Relaxed point defects in Sr3Ga2O6 (I4/mmm)

Each is one defect in a periodic cell, named by the atoms that it adds and removes. Nearby atoms may have rearranged, and its site needn't be the most stable one. Unless it was free, the lattice is the bulk crystal's, which may come from another functional.

Co in place of one Ga atom (CoGa17O54Sr27, charge -2, atomic moments summing to 3.5 μB), loosely relaxed in r2SCAN:
99
Lattice="11.5524 0 0 0 11.5524 0 5.7762 5.7762 10.084" pbc="T T T"
O 3.851 1.923 1.705
O 7.702 1.923 1.7
O 11.552 1.926 1.703
O 1.925 3.85 1.703
O 5.776 3.852 1.702
O 9.629 3.851 1.705
O 3.852 5.778 1.703
O 7.703 5.776 1.704
O 11.553 5.776 1.698
O 1.924 7.703 1.702
O 5.778 7.703 1.702
O 9.628 7.703 1.701
O 3.851 9.628 1.701
O 7.702 9.63 1.702
O 11.552 9.625 1.704
O 1.926 11.553 1.7
O 5.776 11.554 1.701
O 9.627 11.552 1.704
Ga 1.924 1.924 2.083
Ga 5.778 1.928 2.073
Ga 9.627 1.924 2.083
Ga 1.928 5.777 2.073
Ga 5.778 5.778 2.072
Ga 9.628 5.778 2.073
Ga 1.925 9.628 2.081
Ga 5.777 9.628 2.073
Ga 9.627 9.627 2.082
Sr 7.701 3.84 3.659
Sr 3.848 3.852 3.659
Sr 11.556 3.852 3.664
Sr 3.852 7.708 3.659
Sr 7.708 7.708 3.658
Sr 11.545 7.699 3.665
Sr 3.842 11.546 3.665
Sr 7.705 11.557 3.665
Sr 11.557 11.552 3.669
O 5.78 5.779 3.952
O 9.624 5.773 3.955
O 13.477 5.782 3.953
O 5.779 9.631 3.954
O 9.623 9.626 3.962
O 13.478 9.616 3.961
O 5.771 13.474 3.954
O 9.626 13.482 3.963
O 13.483 13.483 3.962
O 3.871 3.87 6.103
O 7.684 3.877 6.103
O 11.551 3.879 6.116
O 3.867 7.679 6.104
O 7.681 7.676 6.103
O 11.556 7.672 6.119
O 7.664 11.547 6.119
O 11.547 11.549 6.076
O 3.891 11.553 6.116
Sr 5.772 5.775 6.417
Sr 9.625 5.779 6.416
Sr 13.485 5.772 6.415
Sr 5.774 9.61 6.415
Sr 5.783 13.494 6.416
Sr 9.684 9.684 6.453
Sr 13.42 9.696 6.45
Sr 9.682 13.411 6.454
Sr 13.416 13.408 6.45
Ga 7.7 7.7 7.979
Ga 11.551 7.679 8.002
Ga 15.407 7.7 7.98
Ga 7.68 11.552 8.003
Ga 15.421 11.552 7.999
Ga 7.7 15.405 7.979
Ga 11.552 15.422 7.999
Ga 15.407 15.406 7.978
Co 11.552 11.549 8.184
O 7.692 5.776 8.376
O 11.553 5.774 8.406
O 15.411 5.776 8.378
O 5.777 7.691 8.378
O 9.61 7.684 8.367
O 13.494 7.685 8.363
O 11.551 9.544 8.401
O 7.682 9.61 8.366
O 15.419 9.61 8.366
O 9.545 11.55 8.402
O 5.774 11.552 8.404
O 13.558 11.552 8.402
O 7.683 13.493 8.367
O 15.42 13.494 8.362
O 11.552 13.559 8.398
O 5.777 15.413 8.379
O 9.611 15.42 8.364
O 13.495 15.418 8.363
Sr 5.776 5.776 10.076
Sr 9.615 5.776 10.078
Sr 13.49 5.775 10.079
Sr 5.775 9.614 10.08
Sr 9.625 9.625 10.071
Sr 13.479 9.625 10.071
Sr 5.775 13.49 10.079
Sr 9.626 13.479 10.069
Sr 13.478 13.478 10.07

Co in place of one Ga atom (CoGa17O54Sr27, charge -1, atomic moments summing to 2.9 μB), loosely relaxed in r2SCAN:
99
Lattice="11.5524 0 0 0 11.5524 0 5.7762 5.7762 10.084" pbc="T T T"
O 3.848 1.924 1.701
O 7.702 1.923 1.701
O 11.551 1.926 1.702
O 1.923 3.848 1.701
O 9.628 3.848 1.702
O 5.777 3.85 1.697
O 3.851 5.776 1.698
O 7.702 5.775 1.696
O 11.553 5.776 1.696
O 1.924 7.702 1.7
O 5.776 7.702 1.698
O 9.626 7.702 1.699
O 3.848 9.627 1.7
O 7.701 9.627 1.7
O 11.551 9.624 1.7
O 1.926 11.551 1.701
O 5.775 11.552 1.696
O 9.624 11.551 1.701
Ga 1.922 1.922 2.096
Ga 5.775 1.926 2.081
Ga 9.626 1.922 2.097
Ga 1.926 5.776 2.08
Ga 5.777 5.777 2.081
Ga 9.626 5.776 2.08
Ga 1.922 9.627 2.094
Ga 5.774 9.626 2.08
Ga 9.626 9.626 2.094
Sr 3.848 3.849 3.659
Sr 7.703 3.849 3.662
Sr 11.551 3.852 3.669
Sr 3.849 7.704 3.659
Sr 7.704 7.703 3.661
Sr 11.55 7.701 3.67
Sr 3.85 11.552 3.668
Sr 7.701 11.553 3.67
Sr 11.55 11.553 3.671
O 5.776 5.777 3.951
O 9.627 5.777 3.952
O 13.475 5.777 3.952
O 5.775 9.629 3.952
O 9.624 9.626 3.966
O 13.476 9.626 3.966
O 5.775 13.477 3.953
O 9.624 13.479 3.969
O 13.477 13.479 3.968
O 3.875 3.874 6.101
O 7.68 3.873 6.102
O 11.554 3.889 6.111
O 3.877 7.676 6.101
O 7.679 7.679 6.102
O 11.554 7.668 6.116
O 7.667 11.55 6.116
O 3.883 11.552 6.115
O 11.551 11.558 6.078
Sr 5.78 5.775 6.413
Sr 9.619 5.776 6.412
Sr 13.485 5.776 6.414
Sr 5.775 9.621 6.413
Sr 5.778 13.485 6.415
Sr 9.691 9.689 6.462
Sr 13.422 9.68 6.458
Sr 9.7 13.406 6.473
Sr 13.408 13.412 6.471
Ga 7.701 7.701 7.972
Ga 11.554 7.678 7.993
Ga 15.408 7.701 7.972
Ga 7.68 11.556 7.993
Ga 15.424 11.555 7.992
Ga 7.701 15.409 7.972
Ga 11.554 15.424 7.989
Ga 15.408 15.408 7.972
Co 11.557 11.541 8.151
O 7.693 5.779 8.384
O 11.552 5.775 8.411
O 15.414 5.779 8.382
O 5.778 7.694 8.383
O 9.612 7.683 8.369
O 13.496 7.682 8.368
O 11.555 9.548 8.401
O 7.682 9.612 8.368
O 15.422 9.612 8.368
O 9.547 11.548 8.399
O 13.554 11.546 8.401
O 5.775 11.553 8.411
O 7.682 13.498 8.369
O 15.422 13.497 8.368
O 11.553 13.558 8.395
O 5.777 15.414 8.383
O 9.611 15.424 8.368
O 13.497 15.425 8.367
Sr 5.776 5.776 10.077
Sr 9.616 5.776 10.077
Sr 13.489 5.775 10.076
Sr 5.776 9.617 10.077
Sr 9.626 9.629 10.059
Sr 13.481 9.623 10.06
Sr 5.775 13.488 10.076
Sr 9.628 13.477 10.055
Sr 13.473 13.477 10.054

Co in place of one Ga atom (CoGa17O54Sr27, charge +1, atomic moments summing to 2.8 μB), loosely relaxed in r2SCAN:
99
Lattice="11.5524 0 0 0 11.5524 0 5.7762 5.7762 10.084" pbc="T T T"
Sr 0 0 0
Sr 3.86 3.858 0.02
Sr 7.692 3.859 0.019
Sr 11.551 3.863 0.01
Sr 3.859 7.693 0.02
Sr 7.693 7.692 0.02
Sr 11.553 7.69 0.011
Sr 3.862 11.552 0.011
Sr 7.69 11.553 0.011
O 3.853 1.927 1.698
O 7.698 1.927 1.7
O 11.552 1.928 1.689
O 1.926 3.852 1.7
O 5.776 3.851 1.704
O 9.624 3.852 1.697
O 3.85 5.774 1.703
O 7.698 5.776 1.702
O 11.551 5.776 1.706
O 1.927 7.698 1.699
O 5.775 7.698 1.701
O 9.624 7.699 1.702
O 3.852 9.625 1.701
O 7.699 9.624 1.7
O 11.552 9.624 1.687
O 1.927 11.552 1.687
O 5.776 11.55 1.706
O 9.624 11.552 1.688
Ga 1.927 1.926 2.082
Ga 5.775 1.922 2.1
Ga 9.624 1.927 2.083
Ga 1.923 5.775 2.1
Ga 5.774 5.774 2.108
Ga 9.625 5.774 2.1
Ga 1.926 9.624 2.082
Ga 5.775 9.625 2.1
Ga 9.625 9.625 2.083
Sr 11.551 11.549 3.605
Sr 3.845 3.842 3.664
Sr 7.711 3.848 3.664
Sr 11.547 3.849 3.657
Sr 3.845 7.705 3.663
Sr 7.701 7.706 3.664
Sr 11.557 7.707 3.657
Sr 3.848 11.557 3.656
Sr 7.706 11.551 3.657
O 5.773 5.774 3.979
O 9.619 5.782 3.97
O 13.484 5.774 3.97
O 5.773 9.621 3.97
O 9.637 9.637 3.957
O 13.468 9.641 3.956
O 5.779 13.487 3.97
O 9.638 13.465 3.956
O 13.461 13.467 3.956
O 3.838 3.839 6.141
O 7.714 3.834 6.138
O 11.555 3.825 6.114
O 3.839 7.714 6.137
O 7.72 7.716 6.135
O 11.549 7.725 6.113
O 3.826 11.549 6.112
O 7.73 11.554 6.114
O 11.561 11.551 6.145
Sr 5.779 5.778 6.433
Sr 9.619 5.771 6.407
Sr 13.483 5.778 6.408
Sr 5.779 9.62 6.408
Sr 9.625 9.626 6.416
Sr 13.482 9.616 6.415
Sr 5.774 13.482 6.409
Sr 9.627 13.482 6.416
Sr 13.485 13.483 6.417
Ga 7.711 7.712 8.001
Ga 11.553 7.68 7.971
Ga 15.392 7.712 8.004
Ga 7.682 11.555 7.973
Co 11.553 11.552 7.982
Ga 15.426 11.553 7.971
Ga 7.711 15.394 8.005
Ga 11.551 15.424 7.972
Ga 15.393 15.393 8.009
O 11.55 9.702 8.326
O 9.702 11.552 8.331
O 13.405 11.555 8.324
O 11.554 13.405 8.329
O 7.721 5.778 8.378
O 11.552 5.776 8.353
O 15.384 5.777 8.379
O 5.776 7.722 8.378
O 9.656 7.728 8.402
O 13.448 7.73 8.404
O 7.731 9.656 8.402
O 15.374 9.656 8.402
O 5.777 11.552 8.353
O 15.377 13.449 8.404
O 7.73 13.45 8.403
O 5.776 15.385 8.379
O 9.654 15.375 8.404
O 13.449 15.376 8.403

Pd in place of one Ga atom (Ga17O54PdSr27, charge -1), loosely relaxed in r2SCAN:
99
Lattice="11.5524 0 0 0 11.5524 0 5.7762 5.7762 10.084" pbc="T T T"
Sr 3.851 3.85 0.005
Sr 7.7 3.851 0.002
Sr 3.85 7.7 0.004
Sr 7.702 7.701 0.002
O 3.849 1.92 1.695
O 7.7 1.92 1.694
O 11.551 1.926 1.689
O 1.919 3.849 1.695
O 5.776 3.84 1.725
O 9.631 3.849 1.694
O 3.84 5.775 1.727
O 7.713 5.775 1.723
O 11.553 5.776 1.686
O 1.92 7.7 1.695
O 5.777 7.713 1.724
O 9.631 7.701 1.694
O 3.85 9.631 1.693
O 7.701 9.632 1.693
O 11.552 9.623 1.688
O 1.926 11.551 1.687
O 5.776 11.553 1.688
O 9.625 11.551 1.687
Ga 1.926 1.926 2.084
Ga 5.775 1.92 2.086
Ga 9.623 1.926 2.083
Ga 1.919 5.775 2.086
Ga 5.777 5.777 2.061
Ga 9.633 5.775 2.083
Ga 1.926 9.624 2.083
Ga 5.775 9.632 2.083
Ga 9.624 9.624 2.083
Sr 11.55 11.55 3.607
Sr 7.7 3.849 3.659
Sr 11.55 3.848 3.668
Sr 3.852 3.852 3.658
Sr 3.856 7.701 3.658
Sr 7.697 7.701 3.659
Sr 11.549 7.705 3.67
Sr 3.84 11.551 3.667
Sr 7.711 11.554 3.67
O 5.778 5.774 3.946
O 9.642 5.777 3.954
O 13.458 5.778 3.958
O 9.612 9.614 3.951
O 13.488 9.612 3.952
O 5.775 9.651 3.955
O 5.773 13.457 3.957
O 9.616 13.49 3.951
O 13.486 13.49 3.952
O 11.554 11.55 5.933
O 3.88 3.879 6.101
O 7.678 3.878 6.102
O 11.553 3.865 6.115
O 3.878 7.672 6.102
O 7.678 7.674 6.103
O 11.553 7.682 6.115
O 7.68 11.55 6.116
O 3.873 11.552 6.114
Sr 5.778 5.778 6.407
Sr 9.61 5.775 6.4
Sr 13.496 5.775 6.403
Sr 5.775 9.602 6.401
Sr 9.732 9.734 6.445
Sr 13.372 9.732 6.447
Sr 9.729 13.369 6.444
Sr 13.373 13.371 6.448
Sr 5.778 13.5 6.403
Ga 7.707 7.707 7.969
Ga 11.556 7.656 7.985
Ga 15.402 7.708 7.968
Ga 7.656 11.555 7.986
Ga 15.444 11.555 7.984
Ga 7.708 15.402 7.969
Ga 11.556 15.444 7.985
Ga 15.403 15.403 7.968
O 7.702 5.778 8.377
O 11.553 5.774 8.409
O 15.406 5.778 8.377
O 5.778 7.701 8.379
O 9.622 7.689 8.366
O 13.487 7.689 8.365
O 11.55 9.521 8.429
O 7.688 9.622 8.366
O 15.415 9.623 8.365
O 5.774 11.553 8.408
O 9.522 11.55 8.431
O 13.579 11.554 8.428
O 7.69 13.487 8.366
O 15.417 13.488 8.365
O 11.554 13.579 8.429
O 5.778 15.406 8.377
O 9.623 15.414 8.365
O 13.488 15.416 8.365
Pd 11.551 11.55 8.475
Sr 5.776 5.776 10.059
Sr 9.614 5.776 10.078
Sr 13.492 5.776 10.076
Sr 5.775 9.614 10.077
Sr 5.776 13.49 10.076

Pd in place of one Ga atom (Ga17O54PdSr27, charge +1), loosely relaxed in r2SCAN:
99
Lattice="11.5524 0 0 0 11.5524 0 5.7762 5.7762 10.084" pbc="T T T"
Sr 3.824 3.824 0.028
Sr 7.73 3.822 0.029
Sr 11.552 3.847 0.019
Sr 3.825 7.727 0.028
Sr 7.729 7.729 0.027
Sr 11.554 7.705 0.019
Sr 3.848 11.551 0.02
Sr 7.708 11.552 0.019
Sr 11.553 11.552 0.009
O 3.845 1.923 1.72
O 7.705 1.923 1.72
O 11.552 1.919 1.715
O 1.923 3.843 1.721
O 5.777 3.848 1.679
O 9.628 3.844 1.72
O 3.849 5.775 1.676
O 7.703 5.776 1.678
O 11.552 5.776 1.711
O 1.924 7.704 1.722
O 5.777 7.703 1.674
O 9.628 7.704 1.72
O 3.845 9.627 1.721
O 7.705 9.628 1.721
O 11.551 9.63 1.714
O 9.632 11.55 1.715
O 1.92 11.55 1.714
O 5.776 11.551 1.712
Ga 1.92 1.919 2.113
Ga 5.775 1.923 2.098
Ga 9.63 1.918 2.111
Ga 1.924 5.774 2.097
Ga 5.776 5.776 2.075
Ga 9.627 5.774 2.098
Ga 1.919 9.629 2.113
Ga 5.775 9.625 2.098
Ga 9.63 9.629 2.113
Sr 11.554 11.55 3.636
Sr 3.855 3.856 3.665
Sr 7.7 3.852 3.668
Sr 11.551 3.854 3.667
Sr 3.857 7.697 3.666
Sr 7.697 7.699 3.668
Sr 11.551 7.7 3.667
Sr 3.85 11.553 3.666
Sr 7.701 11.553 3.667
O 5.777 5.777 3.948
O 9.606 5.778 3.965
O 13.496 5.777 3.965
O 5.775 9.609 3.965
O 9.645 9.646 3.986
O 13.459 9.644 3.987
O 5.774 13.497 3.965
O 9.646 13.458 3.985
O 13.458 13.461 3.987
O 3.851 3.847 6.13
O 7.707 3.847 6.132
O 11.556 3.876 6.113
O 3.85 7.705 6.131
O 7.707 7.704 6.132
O 11.555 7.676 6.113
O 3.876 11.553 6.113
O 7.676 11.551 6.113
O 11.55 11.555 6.202
Sr 5.777 5.777 6.419
Sr 9.607 5.775 6.401
Sr 13.503 5.776 6.401
Sr 5.777 9.604 6.402
Sr 9.606 9.605 6.441
Sr 13.5 9.605 6.442
Sr 5.78 13.5 6.402
Sr 9.607 13.498 6.44
Sr 13.5 13.5 6.443
Ga 11.556 7.643 7.972
Ga 7.7 7.698 8.004
Ga 15.408 7.699 8.003
Ga 7.643 11.554 7.972
Ga 15.46 11.555 7.973
Ga 7.701 15.407 8.003
Ga 15.409 15.407 8.002
Ga 11.556 15.459 7.972
Pd 11.553 11.551 8.157
O 7.708 5.776 8.389
O 11.554 5.775 8.41
O 15.401 5.777 8.389
O 5.778 7.707 8.389
O 9.639 7.705 8.389
O 13.47 7.705 8.39
O 7.705 9.638 8.389
O 11.554 9.577 8.361
O 15.4 9.638 8.389
O 9.578 11.55 8.358
O 5.775 11.553 8.41
O 13.526 11.553 8.361
O 7.707 13.468 8.391
O 11.556 13.526 8.358
O 15.401 13.47 8.388
O 5.778 15.399 8.388
O 9.64 15.398 8.39
O 13.472 15.401 8.389

Pd in place of one Ga atom (Ga17O54PdSr27, atomic moments summing to 0.9 μB), loosely relaxed in r2SCAN:
99
Lattice="11.5524 0 0 0 11.5524 0 5.7762 5.7762 10.084" pbc="T T T"
Sr 3.842 3.841 0.011
Sr 7.712 3.841 0.009
Sr 11.552 3.842 0.011
Sr 3.842 7.709 0.01
Sr 7.712 7.711 0.009
Sr 11.553 7.71 0.01
Sr 3.843 11.552 0.011
Sr 7.712 11.552 0.01
Sr 11.553 11.552 0.005
O 3.846 1.923 1.712
O 7.703 1.923 1.712
O 11.551 1.923 1.711
O 1.923 3.845 1.713
O 5.777 3.846 1.7
O 9.628 3.845 1.712
O 3.847 5.775 1.699
O 7.705 5.775 1.699
O 11.552 5.775 1.707
O 1.923 7.702 1.713
O 5.777 7.704 1.698
O 9.628 7.702 1.712
O 3.846 9.627 1.712
O 7.703 9.628 1.712
O 11.551 9.626 1.711
O 1.923 11.55 1.711
O 9.628 11.55 1.711
O 5.776 11.551 1.708
Ga 1.921 1.92 2.11
Ga 5.774 1.923 2.095
Ga 9.627 1.92 2.109
Ga 1.924 5.773 2.095
Ga 5.776 5.776 2.078
Ga 9.627 5.774 2.094
Ga 1.921 9.626 2.11
Ga 5.774 9.626 2.094
Ga 9.627 9.626 2.109
Sr 11.552 11.551 3.648
Sr 3.853 3.854 3.665
Sr 7.701 3.851 3.667
Sr 11.551 3.852 3.67
Sr 3.854 7.699 3.665
Sr 7.699 7.701 3.667
Sr 11.551 7.7 3.671
Sr 3.849 11.552 3.67
Sr 7.701 11.553 3.671
O 5.777 5.777 3.953
O 9.619 5.776 3.963
O 13.483 5.776 3.964
O 5.774 9.622 3.964
O 9.631 9.633 3.981
O 13.471 9.631 3.982
O 5.774 13.484 3.964
O 9.632 13.471 3.981
O 13.471 13.473 3.982
O 3.864 3.861 6.117
O 7.695 3.861 6.118
O 11.555 3.885 6.116
O 3.863 7.692 6.118
O 7.694 7.692 6.118
O 11.555 7.665 6.116
O 3.887 11.553 6.116
O 7.668 11.551 6.116
O 11.552 11.552 6.095
Sr 5.779 5.777 6.417
Sr 9.608 5.776 6.406
Sr 13.501 5.776 6.407
Sr 5.778 9.606 6.407
Sr 5.779 13.499 6.407
Sr 9.656 9.654 6.459
Sr 13.451 9.654 6.459
Sr 9.656 13.45 6.458
Sr 13.451 13.45 6.461
Ga 11.557 7.649 7.981
Ga 7.703 7.702 7.988
Ga 15.408 7.702 7.987
Ga 7.65 11.555 7.981
Ga 15.453 11.555 7.981
Ga 7.704 15.407 7.988
Ga 15.409 15.408 7.987
Ga 11.557 15.452 7.981
Pd 11.552 11.551 8.295
O 7.702 5.778 8.387
O 11.555 5.774 8.42
O 15.409 5.778 8.387
O 5.779 7.7 8.387
O 9.628 7.694 8.381
O 13.483 7.695 8.381
O 11.552 9.541 8.392
O 7.695 9.627 8.381
O 15.411 9.628 8.381
O 9.542 11.55 8.391
O 5.775 11.554 8.42
O 13.562 11.554 8.392
O 7.697 13.482 8.382
O 15.412 13.483 8.38
O 11.556 13.561 8.391
O 5.78 15.407 8.387
O 9.629 15.409 8.381
O 13.484 15.411 8.381

Ni in place of one Ga atom (Ga17NiO54Sr27, charge -1, atomic moments summing to 1.9 μB), loosely relaxed in r2SCAN:
99
Lattice="11.5524 0 0 0 11.5524 0 5.7762 5.7762 10.084" pbc="T T T"
O 3.848 1.924 1.7
O 7.701 1.924 1.7
O 11.55 1.926 1.708
O 1.923 3.848 1.701
O 9.627 3.848 1.701
O 5.776 3.851 1.693
O 3.851 5.776 1.694
O 7.702 5.776 1.692
O 11.553 5.776 1.699
O 1.924 7.701 1.7
O 5.776 7.702 1.692
O 9.627 7.702 1.7
O 3.848 9.627 1.7
O 7.702 9.628 1.7
O 11.551 9.624 1.707
O 1.924 11.55 1.707
O 5.776 11.553 1.7
O 9.625 11.55 1.706
Ga 1.923 1.923 2.099
Ga 5.774 1.928 2.081
Ga 9.624 1.923 2.098
Ga 1.927 5.775 2.081
Ga 5.776 5.777 2.079
Ga 9.625 5.775 2.081
Ga 1.923 9.624 2.099
Ga 5.775 9.625 2.081
Ga 9.625 9.625 2.099
Sr 3.849 3.847 3.657
Sr 7.703 3.849 3.659
Sr 11.551 3.852 3.669
Sr 3.849 7.706 3.658
Sr 7.702 7.704 3.659
Sr 11.552 7.701 3.67
Sr 3.847 11.552 3.668
Sr 7.705 11.552 3.671
Sr 11.549 11.551 3.675
O 5.775 5.777 3.949
O 9.625 5.777 3.953
O 13.479 5.776 3.954
O 5.775 9.629 3.954
O 9.625 9.625 3.972
O 13.476 9.626 3.972
O 5.775 13.477 3.954
O 9.625 13.479 3.971
O 13.475 13.478 3.972
O 3.875 3.874 6.103
O 7.681 3.873 6.104
O 11.554 3.888 6.114
O 3.875 7.676 6.103
O 7.681 7.679 6.103
O 11.553 7.663 6.115
O 3.892 11.552 6.113
O 7.661 11.551 6.115
O 11.554 11.552 6.095
Sr 5.779 5.776 6.412
Sr 9.622 5.776 6.415
Sr 13.483 5.777 6.417
Sr 5.776 9.618 6.416
Sr 5.777 13.486 6.416
Sr 9.684 9.686 6.471
Sr 13.422 9.685 6.472
Sr 9.685 13.417 6.471
Sr 13.422 13.42 6.473
Ga 7.699 7.698 7.975
Ga 11.554 7.681 7.992
Ga 15.41 7.698 7.975
Ga 7.682 11.554 7.992
Ga 15.423 11.553 7.99
Ga 7.698 15.41 7.975
Ga 11.554 15.423 7.991
Ga 15.41 15.41 7.975
Ni 11.554 11.552 8.078
O 7.692 5.778 8.387
O 11.552 5.776 8.414
O 15.415 5.777 8.386
O 5.778 7.691 8.387
O 9.61 7.682 8.367
O 13.498 7.681 8.366
O 7.682 9.61 8.367
O 11.552 9.551 8.391
O 15.424 9.609 8.366
O 5.776 11.552 8.413
O 9.551 11.552 8.392
O 13.554 11.552 8.391
O 7.682 13.498 8.366
O 15.424 13.497 8.366
O 11.553 13.554 8.391
O 5.777 15.415 8.387
O 9.61 15.423 8.366
O 13.498 15.424 8.366
Sr 5.776 5.776 10.082
Sr 9.616 5.776 10.079
Sr 13.489 5.776 10.077
Sr 5.776 9.616 10.078
Sr 9.629 9.629 10.053
Sr 13.476 9.628 10.051
Sr 5.776 13.488 10.077
Sr 9.629 13.475 10.052
Sr 13.476 13.475 10.051

Ni in place of one Ga atom (Ga17NiO54Sr27, charge +1), loosely relaxed in r2SCAN:
99
Lattice="11.5524 0 0 0 11.5524 0 5.7762 5.7762 10.084" pbc="T T T"
Sr 3.849 3.848 0.02
Sr 7.692 3.849 0.018
Sr 11.548 3.856 0.013
Sr 3.851 7.691 0.019
Sr 7.694 7.693 0.016
Sr 11.547 7.686 0.01
Sr 3.856 11.548 0.013
Sr 7.688 11.546 0.01
Sr 11.547 11.545 -0.001
O 3.844 1.922 1.703
O 7.696 1.922 1.7
O 11.546 1.917 1.69
O 1.921 3.843 1.705
O 5.771 3.844 1.695
O 9.618 3.843 1.702
O 3.844 5.77 1.69
O 7.694 5.771 1.688
O 11.545 5.771 1.705
O 1.923 7.695 1.702
O 5.771 7.694 1.686
O 9.617 7.696 1.701
O 3.844 9.618 1.701
O 7.696 9.617 1.702
O 11.547 9.622 1.69
O 1.918 11.545 1.689
O 5.771 11.545 1.704
O 9.622 11.546 1.69
Ga 1.917 1.916 2.086
Ga 5.77 1.917 2.093
Ga 9.622 1.917 2.087
Ga 1.918 5.77 2.093
Ga 5.769 5.769 2.091
Ga 9.619 5.77 2.093
Ga 1.918 9.621 2.087
Ga 5.769 9.619 2.092
Ga 9.622 9.621 2.086
Sr 3.845 11.544 3.65
Sr 11.546 11.544 3.618
Sr 3.841 3.842 3.662
Sr 7.706 3.845 3.664
Sr 11.541 3.845 3.651
Sr 3.844 7.701 3.664
Sr 7.696 7.697 3.666
Sr 11.548 7.7 3.652
Sr 7.697 11.546 3.652
O 5.769 5.772 3.962
O 9.607 5.778 3.961
O 13.485 5.773 3.962
O 5.772 9.607 3.96
O 9.64 9.642 3.961
O 13.451 9.643 3.962
O 9.64 13.448 3.962
O 5.771 13.487 3.961
O 13.45 13.451 3.961
O 3.839 3.835 6.136
O 7.709 3.832 6.133
O 11.548 3.849 6.105
O 3.839 7.706 6.135
O 7.709 7.71 6.132
O 11.548 7.7 6.106
O 3.849 11.546 6.104
O 7.699 11.546 6.106
O 11.547 11.545 6.221
Sr 5.776 5.774 6.422
Sr 9.61 5.772 6.394
Sr 13.483 5.773 6.399
Sr 5.773 9.611 6.395
Sr 9.622 9.621 6.425
Sr 13.474 9.622 6.425
Sr 5.774 13.479 6.399
Sr 9.628 13.473 6.423
Sr 13.469 13.471 6.426
Ga 7.706 7.706 7.997
Ga 11.55 7.676 7.964
Ga 15.39 7.705 8
Ga 7.675 11.549 7.965
Ni 11.548 11.545 8.033
Ga 15.425 11.547 7.962
Ga 7.707 15.39 7.998
Ga 11.547 15.423 7.963
Ga 15.391 15.389 8.002
O 11.551 9.69 8.303
O 9.694 11.54 8.297
O 13.402 11.551 8.297
O 11.546 13.399 8.297
O 7.716 5.772 8.378
O 11.547 5.773 8.357
O 15.382 5.769 8.377
O 5.772 7.716 8.38
O 9.65 7.723 8.398
O 13.448 7.723 8.4
O 7.722 9.651 8.402
O 15.371 9.653 8.401
O 5.773 11.548 8.359
O 7.729 13.445 8.4
O 15.371 13.444 8.399
O 5.773 15.378 8.377
O 9.653 15.372 8.403
O 13.442 15.37 8.398

Ni in place of one Ga atom (Ga17NiO54Sr27, charge -2, atomic moments summing to 1.3 μB), loosely relaxed in r2SCAN:
99
Lattice="11.5524 0 0 0 11.5524 0 5.7762 5.7762 10.084" pbc="T T T"
O 3.843 1.919 1.697
O 7.704 1.919 1.693
O 11.55 1.92 1.702
O 1.918 3.845 1.696
O 5.774 3.816 1.718
O 9.63 3.844 1.695
O 3.815 5.774 1.724
O 7.734 5.775 1.717
O 11.551 5.775 1.678
O 1.919 7.705 1.696
O 5.775 7.734 1.719
O 9.63 7.706 1.694
O 3.843 9.63 1.694
O 7.704 9.632 1.694
O 11.551 9.629 1.701
O 1.92 11.55 1.701
O 5.774 11.552 1.681
O 9.629 11.551 1.699
Ga 5.774 5.774 1.981
Ga 1.924 1.925 2.09
Ga 5.774 1.914 2.08
Ga 9.622 1.925 2.089
Ga 1.912 5.775 2.081
Ga 9.637 5.776 2.076
Ga 1.924 9.623 2.09
Ga 5.774 9.637 2.076
Ga 9.623 9.624 2.089
Sr 3.859 3.857 3.643
Sr 7.688 3.858 3.642
Sr 3.862 7.694 3.642
Sr 7.689 7.692 3.641
Sr 11.551 3.85 3.671
Sr 11.548 7.702 3.672
Sr 11.549 11.55 3.682
Sr 3.84 11.55 3.673
Sr 7.708 11.553 3.673
O 5.776 5.775 3.888
O 5.775 9.653 3.95
O 9.645 5.775 3.95
O 13.453 5.777 3.953
O 9.621 9.623 3.962
O 13.477 9.62 3.964
O 5.774 13.452 3.952
O 9.624 13.482 3.963
O 13.475 13.481 3.964
O 3.886 3.891 6.09
O 7.669 3.89 6.09
O 11.549 3.894 6.109
O 3.881 7.66 6.09
O 7.671 7.662 6.09
O 11.552 7.65 6.108
O 7.636 11.549 6.108
O 3.914 11.55 6.108
O 11.549 11.555 6.084
Sr 5.775 5.778 6.384
Sr 9.62 5.775 6.401
Sr 13.485 5.772 6.402
Sr 5.774 9.6 6.4
Sr 5.775 13.501 6.401
Sr 9.714 9.725 6.476
Sr 13.387 9.726 6.477
Sr 9.709 13.377 6.477
Sr 13.393 13.38 6.478
Ga 7.696 7.697 7.963
Ga 11.552 7.669 7.986
Ga 15.409 7.697 7.963
Ga 7.669 11.553 7.986
Ga 15.432 11.553 7.985
Ga 7.697 15.408 7.964
Ga 11.552 15.433 7.987
Ga 15.409 15.409 7.964
O 13.504 7.674 8.348
Ni 11.551 11.551 8.309
O 13.504 15.429 8.349
O 7.687 5.776 8.378
O 11.552 5.775 8.42
O 15.416 5.776 8.38
O 5.776 7.685 8.381
O 9.6 7.674 8.35
O 11.551 9.506 8.386
O 7.671 9.601 8.35
O 15.429 9.6 8.351
O 5.774 11.551 8.416
O 9.505 11.551 8.393
O 13.596 11.552 8.389
O 7.671 13.504 8.353
O 15.432 13.505 8.352
O 11.551 13.597 8.388
O 5.776 15.42 8.381
O 9.599 15.428 8.352
Sr 9.656 9.657 10.049
Sr 13.445 9.657 10.049
Sr 9.655 13.445 10.049
Sr 13.446 13.446 10.048
Sr 5.775 5.776 10.066
Sr 9.605 5.775 10.069
Sr 13.497 5.775 10.069
Sr 5.775 9.605 10.07
Sr 5.775 13.498 10.071
